Relaxed structures: C2/m NbSb2(001) on Fm-3m LuN(100)

3 cells of NbSb2(001) on 5 of LuN(100), with [1-30] along [01-3]; the film is strained by +2.8% and −3.9% in the plane and +0.7% along its normal. The learned potential PET-MAD placed the film on the substrate, for up to three pairs of terminations. DFT then relaxed up to 6 Å on each side of the interface, with the rest of the substrate held and the rest of the film rigid, and the same atoms of each slab alone.

The interface (50 Lu, 50 N, 12 Nb and 24 Sb atoms), relaxed in r2SCAN+rVV10:
136
Lattice="3.3346 6.6692 0 -6.6692 3.3346 0 0 0 50.4" pbc="T T F"
N 0.001 0.001 7.126
Lu -1.666 1.668 7.126
N -3.334 3.335 7.126
N 0.001 3.335 7.126
Lu -5.001 5.002 7.126
Lu -1.666 5.002 7.126
Lu 1.668 5.002 7.126
N -3.334 6.67 7.126
N 0.001 6.67 7.126
Lu -1.666 8.337 7.126
N -1.667 1.67 9.408
Lu -6.668 3.334 9.427
Lu -3.333 3.334 9.427
Lu 0.002 3.334 9.427
N -5.002 5.004 9.408
N -1.668 5.004 9.408
N 1.667 5.004 9.408
Lu -3.333 6.668 9.427
Lu 0.001 6.668 9.427
N -1.667 8.339 9.408
N 0 0 11.767
Lu -1.667 1.667 11.767
N -3.335 3.335 11.767
N 0 3.335 11.767
Lu -5.002 5.002 11.767
Lu -1.667 5.002 11.767
Lu 1.667 5.002 11.767
N -3.335 6.669 11.767
N 0 6.669 11.767
Lu -1.667 8.336 11.767
Lu 0 0 14.125
N -1.667 1.667 14.125
Lu -3.335 3.335 14.125
Lu 0 3.335 14.125
N -5.002 5.002 14.125
N -1.667 5.002 14.125
N 1.667 5.002 14.125
Lu -3.335 6.669 14.125
Lu 0 6.669 14.125
N -1.667 8.336 14.125
N 0 0 16.483
Lu -1.667 1.667 16.483
N -3.335 3.335 16.483
N 0 3.335 16.483
Lu -5.002 5.002 16.483
Lu -1.667 5.002 16.483
Lu 1.667 5.002 16.483
N -3.335 6.669 16.483
N 0 6.669 16.483
Lu -1.667 8.336 16.483
Lu 0 0 18.841
N -1.667 1.667 18.841
Lu -3.335 3.335 18.841
Lu 0 3.335 18.841
N -5.002 5.002 18.841
N -1.667 5.002 18.841
N 1.667 5.002 18.841
Lu -3.335 6.669 18.841
Lu 0 6.669 18.841
N -1.667 8.336 18.841
N 0 0 21.199
Lu -1.667 1.667 21.199
N -3.335 3.335 21.199
N 0 3.335 21.199
Lu -5.002 5.002 21.199
Lu -1.667 5.002 21.199
Lu 1.667 5.002 21.199
N -3.335 6.669 21.199
N 0 6.669 21.199
Lu -1.667 8.336 21.199
Lu 0 0 23.557
N -1.667 1.667 23.557
Lu -3.335 3.335 23.557
Lu 0 3.335 23.557
N -5.002 5.002 23.557
N -1.667 5.002 23.557
N 1.667 5.002 23.557
Lu -3.335 6.669 23.557
Lu 0 6.669 23.557
N -1.667 8.336 23.557
Lu -1.66 1.652 25.87
N -3.327 3.319 25.889
Lu -5.023 5.035 25.925
Lu -1.669 4.984 25.875
Lu 1.669 5.01 25.935
N -3.365 6.679 25.89
N 0.022 6.666 25.912
Lu -1.683 8.346 25.87
N -0.027 0.028 25.958
N -0.008 3.309 25.958
Lu -3.38 3.357 28.127
N -1.714 4.973 28.101
N -1.669 8.319 28.068
Lu -0.11 6.604 28.191
Lu -3.278 6.709 28.199
Lu -6.595 3.307 28.326
Lu 0.01 3.368 28.328
N -4.937 5.005 28.28
N 1.66 5.017 28.325
N -1.763 1.689 28.558
Nb -2.33 1.685 30.5
Nb 1.735 5.031 30.602
Nb -3.969 5.083 30.601
Sb -0.906 6.078 31.134
Sb -1.996 9.332 31.11
Sb 0.197 2.732 31.283
Sb -2.519 3.653 32.704
Sb 1.978 6.947 32.802
Sb -3.642 6.96 32.773
Nb -5.186 4.574 33.344
Nb 0.364 4.639 33.335
Nb -0.727 7.942 33.31
Sb 0.015 2.618 35.366
Sb -1.096 5.952 35.366
Sb -2.208 9.287 35.366
Sb -2.639 1.782 35.825
Sb -3.75 5.116 35.825
Sb 1.807 5.116 35.825
Nb -4.083 3.141 37.84
Nb 1.474 3.141 37.84
Nb 0.363 6.476 37.84
Sb -0.111 0.746 38.439
Sb -1.223 4.08 38.439
Sb -2.334 7.415 38.439
Sb -2.907 1.675 40.068
Sb -4.019 5.01 40.068
Sb 1.539 5.01 40.068
Nb -0.059 2.623 40.646
Nb -1.171 5.957 40.646
Nb -2.282 9.292 40.646
Sb -0.498 0.626 42.636
Sb -1.61 3.961 42.636
Sb -2.721 7.296 42.636
Sb -4.452 3.009 43.31
Sb 1.106 3.009 43.31
Sb -0.006 6.344 43.31

The strained slab of C2/m NbSb2(001) alone (12 Nb and 24 Sb atoms), relaxed in r2SCAN+rVV10:
36
Lattice="3.3346 6.6692 0 -6.6692 3.3346 0 0 0 25.6" pbc="T T F"
Sb -0.111 2.648 6.533
Sb -1.222 5.982 6.533
Sb -2.334 9.317 6.533
Nb -3.017 1.68 6.636
Nb -4.129 5.014 6.636
Nb 1.429 5.014 6.636
Sb -2.665 3.651 8.556
Sb -3.776 6.986 8.556
Sb 1.781 6.986 8.556
Nb -5.401 4.59 8.947
Nb 0.156 4.59 8.947
Nb -0.955 7.925 8.947
Sb -0.168 2.611 11.059
Sb -1.279 5.946 11.059
Sb -2.391 9.28 11.059
Sb -2.822 1.775 11.518
Sb -3.934 5.11 11.518
Sb 1.624 5.11 11.518
Nb -4.267 3.134 13.533
Nb 1.291 3.134 13.533
Nb 0.18 6.469 13.533
Sb -0.294 0.739 14.132
Sb -1.406 4.074 14.132
Sb -2.518 7.408 14.132
Sb -3.09 1.669 15.761
Sb -4.202 5.003 15.761
Sb 1.356 5.003 15.761
Nb -0.243 2.616 16.339
Nb -1.354 5.951 16.339
Nb -2.466 9.285 16.339
Sb -0.682 0.62 18.329
Sb -1.793 3.954 18.329
Sb -2.905 7.289 18.329
Sb -4.635 3.003 19.003
Sb 0.923 3.003 19.003
Sb -0.189 6.337 19.003

The interface (50 Lu, 50 N, 12 Nb and 24 Sb atoms), relaxed in r2SCAN+rVV10:
136
Lattice="3.3346 6.6692 0 -6.6692 3.3346 0 0 0 51.2" pbc="T T F"
N 0.001 0.001 6.88
Lu -1.666 1.668 6.879
N -3.334 3.335 6.88
N 0.001 3.335 6.88
Lu -5.001 5.002 6.879
Lu -1.666 5.002 6.879
Lu 1.668 5.002 6.879
N -3.334 6.67 6.88
N 0.001 6.67 6.88
Lu -1.666 8.337 6.879
N -1.667 1.67 9.161
Lu -6.668 3.334 9.18
Lu -3.333 3.334 9.18
Lu 0.002 3.334 9.18
N -5.002 5.004 9.161
N -1.668 5.004 9.161
N 1.667 5.004 9.161
Lu -3.333 6.668 9.18
Lu 0.001 6.668 9.18
N -1.667 8.339 9.161
N 0 0 11.521
Lu -1.667 1.667 11.521
N -3.335 3.335 11.521
N 0 3.335 11.521
Lu -5.002 5.002 11.521
Lu -1.667 5.002 11.521
Lu 1.667 5.002 11.521
N -3.335 6.669 11.521
N 0 6.669 11.521
Lu -1.667 8.336 11.521
Lu 0 0 13.878
N -1.667 1.667 13.878
Lu -3.335 3.335 13.878
Lu 0 3.335 13.878
N -5.002 5.002 13.878
N -1.667 5.002 13.878
N 1.667 5.002 13.878
Lu -3.335 6.669 13.878
Lu 0 6.669 13.878
N -1.667 8.336 13.878
N 0 0 16.236
Lu -1.667 1.667 16.236
N -3.335 3.335 16.236
N 0 3.335 16.236
Lu -5.002 5.002 16.236
Lu -1.667 5.002 16.236
Lu 1.667 5.002 16.236
N -3.335 6.669 16.236
N 0 6.669 16.236
Lu -1.667 8.336 16.236
Lu 0 0 18.594
N -1.667 1.667 18.594
Lu -3.335 3.335 18.594
Lu 0 3.335 18.594
N -5.002 5.002 18.594
N -1.667 5.002 18.594
N 1.667 5.002 18.594
Lu -3.335 6.669 18.594
Lu 0 6.669 18.594
N -1.667 8.336 18.594
N 0 0 20.952
Lu -1.667 1.667 20.952
N -3.335 3.335 20.952
N 0 3.335 20.952
Lu -5.002 5.002 20.952
Lu -1.667 5.002 20.952
Lu 1.667 5.002 20.952
N -3.335 6.669 20.952
N 0 6.669 20.952
Lu -1.667 8.336 20.952
Lu 0 0 23.31
N -1.667 1.667 23.31
Lu -3.335 3.335 23.31
Lu 0 3.335 23.31
N -5.002 5.002 23.31
N -1.667 5.002 23.31
N 1.667 5.002 23.31
Lu -3.335 6.669 23.31
Lu 0 6.669 23.31
N -1.667 8.336 23.31
Lu -4.995 5.007 25.645
Lu -1.661 5 25.647
Lu -1.658 1.655 25.667
N -3.323 3.328 25.663
N 0 3.345 25.659
Lu 1.692 5.009 25.672
N -3.33 6.684 25.66
N 0.026 6.67 25.699
N 3.332 6.667 25.695
Lu -1.667 8.338 25.664
N -5.019 5.063 27.83
N -1.66 5.013 27.877
N -1.645 8.326 27.922
N -1.711 1.648 27.977
Lu -3.338 3.366 27.974
Lu 0.019 3.36 27.955
N 1.745 5.02 27.995
Lu -3.289 6.625 28.015
Lu -0.069 6.672 28.013
Lu -6.557 3.318 28.073
Sb -1.399 1.894 30.18
Sb 1.425 4.722 30.26
Sb -4.314 4.46 30.64
Nb -3.621 6.636 32.173
Nb 2.031 6.675 32.175
Nb -2.397 3.356 32.34
Sb -1.977 8.995 32.747
Sb -0.887 5.741 32.773
Sb 0.304 2.411 32.885
Sb -2.547 1.421 34.415
Sb 1.912 4.762 34.388
Sb -3.665 4.804 34.457
Nb 0.142 0.471 34.964
Nb -0.982 3.831 35.003
Nb -2.065 7.154 35.019
Sb 0.497 2.441 37.031
Sb -0.614 5.776 37.031
Sb -1.726 9.111 37.031
Sb -2.435 3.365 37.49
Sb -3.547 6.7 37.49
Sb 2.011 6.7 37.49
Nb -0.963 1.99 39.501
Nb -2.075 5.324 39.501
Nb -3.186 8.659 39.501
Sb -4.901 4.383 40.057
Sb 0.657 4.384 40.057
Sb -0.455 7.718 40.057
Sb -2.143 3.449 41.785
Sb -3.254 6.783 41.785
Sb 2.303 6.783 41.785
Nb -4.95 2.515 42.236
Nb 0.608 2.515 42.236
Nb -0.504 5.85 42.236
Sb -4.956 4.374 44.302
Sb 0.602 4.374 44.302
Sb -0.509 7.708 44.302

The strained slab of C2/m NbSb2(001) alone (12 Nb and 24 Sb atoms), relaxed in r2SCAN+rVV10:
36
Lattice="3.3346 6.6692 0 -6.6692 3.3346 0 0 0 28" pbc="T T F"
Sb -1.115 1.85 7.025
Sb -3.956 4.592 7.132
Sb 1.608 4.617 7.125
Nb -2.349 3.356 9.012
Nb -3.467 6.623 8.997
Nb 2.133 6.573 9.01
Sb 0.469 2.376 9.516
Sb -0.738 5.694 9.497
Sb -1.841 9.001 9.5
Sb -2.458 1.401 11.136
Sb 2.013 4.719 11.196
Sb -3.559 4.766 11.198
Nb -6.436 3.784 11.684
Nb -0.875 3.776 11.684
Nb -1.942 7.129 11.746
Sb 0.597 2.402 13.748
Sb -0.514 5.736 13.748
Sb -1.626 9.071 13.748
Sb -2.336 3.325 14.207
Sb -3.447 6.66 14.207
Sb 2.111 6.66 14.207
Nb -0.863 1.95 16.218
Nb -1.975 5.285 16.218
Nb -3.086 8.619 16.218
Sb -4.801 4.344 16.774
Sb 0.757 4.344 16.774
Sb -0.355 7.678 16.774
Sb -2.043 3.409 18.502
Sb -3.154 6.744 18.502
Sb 2.403 6.744 18.502
Nb -4.85 2.476 18.953
Nb 0.708 2.476 18.953
Nb -0.404 5.81 18.953
Sb -4.856 4.334 21.019
Sb 0.702 4.334 21.019
Sb -0.409 7.669 21.019

The interface (50 Lu, 50 N, 12 Nb and 24 Sb atoms), relaxed in r2SCAN+rVV10:
136
Lattice="3.3346 6.6692 0 -6.6692 3.3346 0 0 0 50.4" pbc="T T F"
N 0.001 0.001 7.037
Lu -1.666 1.668 7.037
N -3.334 3.335 7.037
N 0.001 3.335 7.037
Lu -5.001 5.002 7.037
Lu -1.666 5.002 7.037
Lu 1.668 5.002 7.037
N -3.334 6.67 7.037
N 0.001 6.67 7.037
Lu -1.666 8.337 7.037
N -1.667 1.67 9.318
Lu -6.668 3.334 9.338
Lu -3.333 3.334 9.338
Lu 0.002 3.334 9.338
N -5.002 5.004 9.318
N -1.668 5.004 9.318
N 1.667 5.004 9.318
Lu -3.333 6.668 9.338
Lu 0.001 6.668 9.338
N -1.667 8.339 9.318
N 0 0 11.678
Lu -1.667 1.667 11.678
N -3.335 3.335 11.678
N 0 3.335 11.678
Lu -5.002 5.002 11.678
Lu -1.667 5.002 11.678
Lu 1.667 5.002 11.678
N -3.335 6.669 11.678
N 0 6.669 11.678
Lu -1.667 8.336 11.678
Lu 0 0 14.036
N -1.667 1.667 14.036
Lu -3.335 3.335 14.036
Lu 0 3.335 14.036
N -5.002 5.002 14.036
N -1.667 5.002 14.036
N 1.667 5.002 14.036
Lu -3.335 6.669 14.036
Lu 0 6.669 14.036
N -1.667 8.336 14.036
N 0 0 16.394
Lu -1.667 1.667 16.394
N -3.335 3.335 16.394
N 0 3.335 16.394
Lu -5.002 5.002 16.394
Lu -1.667 5.002 16.394
Lu 1.667 5.002 16.394
N -3.335 6.669 16.394
N 0 6.669 16.394
Lu -1.667 8.336 16.394
Lu 0 0 18.752
N -1.667 1.667 18.752
Lu -3.335 3.335 18.752
Lu 0 3.335 18.752
N -5.002 5.002 18.752
N -1.667 5.002 18.752
N 1.667 5.002 18.752
Lu -3.335 6.669 18.752
Lu 0 6.669 18.752
N -1.667 8.336 18.752
N 0 0 21.11
Lu -1.667 1.667 21.11
N -3.335 3.335 21.11
N 0 3.335 21.11
Lu -5.002 5.002 21.11
Lu -1.667 5.002 21.11
Lu 1.667 5.002 21.11
N -3.335 6.669 21.11
N 0 6.669 21.11
Lu -1.667 8.336 21.11
Lu 0 0 23.468
N -1.667 1.667 23.468
Lu -3.335 3.335 23.468
Lu 0 3.335 23.468
N -5.002 5.002 23.468
N -1.667 5.002 23.468
N 1.667 5.002 23.468
Lu -3.335 6.669 23.468
Lu 0 6.669 23.468
N -1.667 8.336 23.468
N -0.002 0.002 25.813
Lu -1.673 1.674 25.816
N -3.335 3.338 25.827
N -0.003 3.335 25.821
Lu -4.997 5.005 25.82
Lu -1.674 5.007 25.825
Lu 1.664 5.008 25.814
N -3.334 6.672 25.818
N 0.001 6.671 25.822
Lu -1.662 8.336 25.823
N -1.687 1.653 28.06
Lu -6.662 3.337 28.12
Lu 0.005 3.346 28.137
N -5.005 5.002 28.074
N -1.647 4.992 28.068
N 1.659 4.993 28.066
Lu -3.352 6.694 28.146
N -1.656 8.337 28.072
Lu -3.342 3.352 28.17
Lu 0.002 6.675 28.161
Sb -0.951 2.331 31.09
Sb -2.484 5.916 31.087
Sb -3.333 9.545 31.209
Sb -3.917 3.518 31.74
Sb 0.363 6.787 31.711
Sb 1.578 3.485 31.864
Nb -2.435 2.132 33.666
Nb 1.994 5.534 33.689
Nb -3.582 5.479 33.776
Sb 0.26 1.224 34.309
Sb -0.879 4.532 34.286
Sb -1.993 7.876 34.289
Sb -3.668 3.581 35.911
Sb 0.767 6.944 35.886
Sb -4.796 6.958 35.917
Nb -0.984 2.653 36.511
Nb -2.096 5.987 36.511
Nb -3.207 9.322 36.511
Sb 0.467 1.267 38.53
Sb -0.645 4.602 38.53
Sb -1.756 7.936 38.53
Sb -2.466 2.191 38.989
Sb -3.577 5.525 38.989
Sb 1.98 5.525 38.989
Nb -1.015 0.805 41.065
Nb -2.127 4.14 41.065
Nb -3.238 7.475 41.065
Sb -4.93 3.207 41.477
Sb 0.628 3.207 41.477
Sb -0.483 6.542 41.477
Nb 0.373 1.271 43.45
Sb -2.32 2.226 43.422
Nb -0.738 4.606 43.45
Sb -3.431 5.56 43.422
Sb 2.127 5.56 43.422
Nb -1.849 7.94 43.45

The strained slab of C2/m NbSb2(001) alone (12 Nb and 24 Sb atoms), relaxed in r2SCAN+rVV10:
36
Lattice="3.3346 6.6692 0 -6.6692 3.3346 0 0 0 25.6" pbc="T T F"
Sb -1.308 2.574 6.593
Sb -2.42 5.908 6.593
Sb -3.531 9.243 6.593
Sb -4.046 3.514 7.323
Sb 1.512 3.514 7.323
Sb 0.4 6.848 7.323
Nb -2.435 2.198 9.249
Nb -3.546 5.533 9.249
Nb 2.011 5.533 9.249
Sb 0.267 1.246 9.843
Sb -0.844 4.58 9.843
Sb -1.956 7.915 9.843
Sb -3.644 3.648 11.462
Sb -4.755 6.983 11.462
Sb 0.802 6.983 11.462
Nb -0.952 2.692 12.063
Nb -2.064 6.026 12.063
Nb -3.175 9.361 12.063
Sb 0.499 1.306 14.082
Sb -0.613 4.641 14.082
Sb -1.725 7.975 14.082
Sb -2.434 2.229 14.541
Sb -3.546 5.564 14.541
Sb 2.012 5.564 14.541
Nb -0.984 0.844 16.617
Nb -2.095 4.179 16.617
Nb -3.207 7.514 16.617
Sb -4.898 3.246 17.029
Sb 0.66 3.246 17.029
Sb -0.452 6.581 17.029
Nb 0.405 1.31 19.002
Sb -2.288 2.264 18.974
Nb -0.706 4.644 19.002
Sb -3.399 5.599 18.974
Sb 2.158 5.599 18.974
Nb -1.818 7.979 19.002
